Relaxed structures: P4/nmm HfSiS(001) on P21/m Ta2Se3(10-1)

8 cells of HfSiS(001) on 3 of Ta2Se3(10-1), with [1-10] along [101]; the film is strained by +3.0% and −0.3% in the plane and −0.7% along its normal. The learned potential PET-MAD placed the film on the substrate, for up to three pairs of terminations. DFT then relaxed up to 6 Å on each side of the interface, with the rest of the substrate held and the rest of the film rigid, and the same atoms of each slab alone.

The interface (32 Hf, 32 S, 36 Se, 32 Si and 24 Ta atoms), relaxed in r2SCAN+rVV10:
156
Lattice="0 9.912 0 -10.2449 0 0 0 0 40.32" pbc="T T F"
Se -7.679 6.409 6.895
Se -4.264 6.409 6.895
Se -0.85 6.409 6.895
Se -9.386 9.642 7.026
Se -5.971 9.642 7.026
Se -2.556 9.642 7.026
Se -9.386 3.419 7.321
Se -5.971 3.419 7.321
Se -2.556 3.419 7.321
Ta -7.678 1.585 7.843
Ta -4.263 1.585 7.843
Ta -0.848 1.585 7.843
Ta -7.682 8.292 8.61
Ta -4.267 8.292 8.61
Ta -0.852 8.292 8.61
Ta -9.389 5.808 8.72
Ta -5.974 5.808 8.72
Ta -2.559 5.808 8.72
Ta -9.387 2.616 9.859
Ta -5.973 2.616 9.859
Ta -2.558 2.616 9.859
Se -7.679 0.7 10.186
Se -4.264 0.7 10.186
Se -0.849 0.7 10.186
Se -9.389 7.702 10.395
Se -5.974 7.702 10.395
Se -2.559 7.702 10.395
Se -7.679 4.604 10.495
Se -4.264 4.604 10.495
Se -0.849 4.604 10.495
Se -9.411 2.501 12.812
Se -5.977 2.502 12.864
Se -2.541 2.469 12.85
Se -0.881 9.26 12.941
Se -4.171 9.283 12.953
Se -7.655 9.258 13.108
Se -5.935 6.319 13.173
Se -2.546 6.338 13.184
Se -9.389 6.35 13.176
Ta -4.229 4.444 13.545
Ta -7.673 4.467 13.537
Ta -0.846 4.474 13.571
Ta -7.95 1.34 14.612
Ta -0.796 1.251 14.648
Ta -4.026 1.23 14.691
Ta -5.751 8.586 14.749
Ta -9.534 8.643 14.759
Ta -2.529 8.646 14.823
Ta -5.95 5.441 15.551
Ta -2.531 5.444 15.569
Ta -9.412 5.488 15.565
Se -7.707 3.634 16.04
Se -4.225 3.591 16.053
Se -0.831 3.61 16.084
Se -5.995 0.676 16.233
Se -7.642 7.331 16.302
Se -4.247 7.313 16.42
Se -9.382 0.546 16.536
Se -0.844 7.335 16.486
Se -2.498 0.579 16.583
S -8.246 2.849 19.52
S -3.123 2.872 19.521
S -5.703 5.337 19.46
S -0.546 5.316 19.518
S -5.676 0.363 19.559
S -0.576 0.379 19.59
S -8.269 7.825 19.577
S -3.102 7.809 19.566
Hf -8.251 0.378 20.517
Hf -3.12 0.378 20.507
Hf -5.686 2.859 20.505
Hf -0.564 2.852 20.517
Hf -8.251 5.331 20.515
Hf -3.12 5.332 20.518
Hf -5.687 7.808 20.516
Hf -0.562 7.813 20.515
Si -9.524 1.616 22.634
Si -6.967 1.618 22.627
Si -4.402 1.618 22.625
Si -1.849 1.616 22.632
Si -9.527 4.094 22.628
Si -6.963 4.094 22.623
Si -4.408 4.094 22.622
Si -1.843 4.094 22.627
Si -9.53 6.571 22.631
Si -6.963 6.571 22.627
Si -4.409 6.571 22.626
Si -1.84 6.571 22.63
Si -6.966 9.049 22.631
Si -4.402 9.049 22.63
Si -9.527 9.05 22.637
Si -1.846 9.051 22.635
Hf -5.685 0.377 24.781
Hf -0.563 0.377 24.781
Hf -8.246 2.855 24.781
Hf -3.124 2.855 24.781
Hf -5.685 5.333 24.781
Hf -0.563 5.333 24.781
Hf -8.246 7.811 24.781
Hf -3.124 7.811 24.781
S -8.246 0.377 25.656
S -3.124 0.377 25.656
S -5.685 2.855 25.656
S -0.563 2.855 25.656
S -8.246 5.333 25.656
S -3.124 5.333 25.656
S -5.685 7.811 25.656
S -0.563 7.811 25.656
S -5.684 0.377 27.572
S -0.562 0.377 27.572
S -8.245 2.855 27.572
S -3.123 2.855 27.572
S -5.684 5.333 27.572
S -0.562 5.333 27.572
S -8.245 7.811 27.572
S -3.123 7.811 27.572
Hf -8.245 0.377 28.447
Hf -3.123 0.377 28.447
Hf -5.684 2.855 28.447
Hf -0.562 2.855 28.447
Hf -8.245 5.333 28.447
Hf -3.123 5.333 28.447
Hf -5.684 7.811 28.447
Hf -0.562 7.811 28.447
Si -9.527 1.617 30.565
Si -6.966 1.618 30.564
Si -4.404 1.617 30.565
Si -1.843 1.618 30.564
Si -9.527 4.096 30.564
Si -6.965 4.095 30.565
Si -4.404 4.096 30.564
Si -1.843 4.095 30.565
Si -9.527 6.573 30.565
Si -6.966 6.574 30.564
Si -4.404 6.573 30.565
Si -1.843 6.574 30.564
Si -9.527 9.052 30.564
Si -6.965 9.051 30.565
Si -4.404 9.052 30.564
Si -1.843 9.051 30.565
Hf -5.685 0.378 32.674
Hf -0.562 0.378 32.674
Hf -8.246 2.856 32.674
Hf -3.123 2.856 32.674
Hf -5.685 5.334 32.674
Hf -0.562 5.334 32.674
Hf -8.246 7.812 32.674
Hf -3.123 7.812 32.674
S -8.247 0.378 33.634
S -3.125 0.378 33.634
S -5.686 2.856 33.634
S -0.564 2.856 33.634
S -8.247 5.334 33.634
S -3.125 5.334 33.634
S -5.686 7.811 33.634
S -0.564 7.811 33.634

The strained slab of P4/nmm HfSiS(001) alone (32 Hf, 32 S and 32 Si atoms), relaxed in r2SCAN+rVV10:
96
Lattice="0 9.912 0 -10.2449 0 0 0 0 28" pbc="T T F"
S -5.673 0.378 6.912
S -0.55 0.378 6.912
S -8.234 2.856 6.912
S -3.112 2.856 6.912
S -5.673 5.334 6.912
S -0.55 5.334 6.912
S -8.234 7.812 6.912
S -3.112 7.812 6.912
Hf -8.234 0.378 7.897
Hf -3.112 0.378 7.897
Hf -5.673 2.856 7.897
Hf -0.55 2.856 7.897
Hf -8.234 5.334 7.897
Hf -3.112 5.334 7.897
Hf -5.673 7.812 7.897
Hf -0.55 7.812 7.897
Si -9.515 1.617 10.015
Si -6.953 1.617 10.015
Si -4.392 1.617 10.015
Si -1.831 1.617 10.015
Si -9.514 4.095 10.015
Si -6.954 4.095 10.015
Si -4.392 4.095 10.015
Si -1.831 4.095 10.015
Si -9.515 6.573 10.015
Si -6.953 6.573 10.015
Si -4.392 6.573 10.015
Si -1.831 6.573 10.015
Si -9.514 9.051 10.015
Si -6.954 9.051 10.015
Si -4.392 9.051 10.015
Si -1.831 9.051 10.015
Hf -5.673 0.378 12.168
Hf -0.55 0.378 12.168
Hf -8.234 2.856 12.168
Hf -3.112 2.856 12.168
Hf -5.673 5.334 12.168
Hf -0.55 5.334 12.168
Hf -8.234 7.811 12.168
Hf -3.112 7.811 12.168
S -8.234 0.377 13.042
S -3.112 0.377 13.042
S -5.673 2.855 13.042
S -0.551 2.855 13.042
S -8.234 5.333 13.042
S -3.112 5.333 13.042
S -5.673 7.811 13.042
S -0.551 7.811 13.042
S -5.672 0.377 14.958
S -0.549 0.377 14.958
S -8.233 2.855 14.958
S -3.111 2.855 14.958
S -5.672 5.333 14.958
S -0.549 5.333 14.958
S -8.233 7.811 14.958
S -3.111 7.811 14.958
Hf -8.233 0.377 15.833
Hf -3.111 0.377 15.833
Hf -5.672 2.855 15.833
Hf -0.549 2.855 15.833
Hf -8.233 5.333 15.833
Hf -3.111 5.333 15.833
Hf -5.672 7.811 15.833
Hf -0.549 7.811 15.833
Si -9.514 1.617 17.951
Si -6.953 1.618 17.95
Si -4.392 1.617 17.951
Si -1.831 1.618 17.95
Si -9.515 4.096 17.95
Si -6.953 4.095 17.951
Si -4.392 4.096 17.95
Si -1.831 4.095 17.951
Si -9.514 6.573 17.951
Si -6.953 6.574 17.95
Si -4.392 6.573 17.951
Si -1.831 6.574 17.95
Si -9.515 9.052 17.95
Si -6.953 9.051 17.951
Si -4.392 9.052 17.95
Si -1.831 9.051 17.951
Hf -5.672 0.379 20.06
Hf -0.55 0.379 20.06
Hf -8.234 2.857 20.06
Hf -3.111 2.857 20.06
Hf -5.672 5.335 20.06
Hf -0.55 5.335 20.06
Hf -8.234 7.813 20.06
Hf -3.111 7.813 20.06
S -8.235 0.378 21.021
S -3.112 0.378 21.021
S -5.674 2.856 21.021
S -0.551 2.856 21.021
S -8.235 5.334 21.021
S -3.112 5.334 21.021
S -5.674 7.812 21.021
S -0.551 7.812 21.021
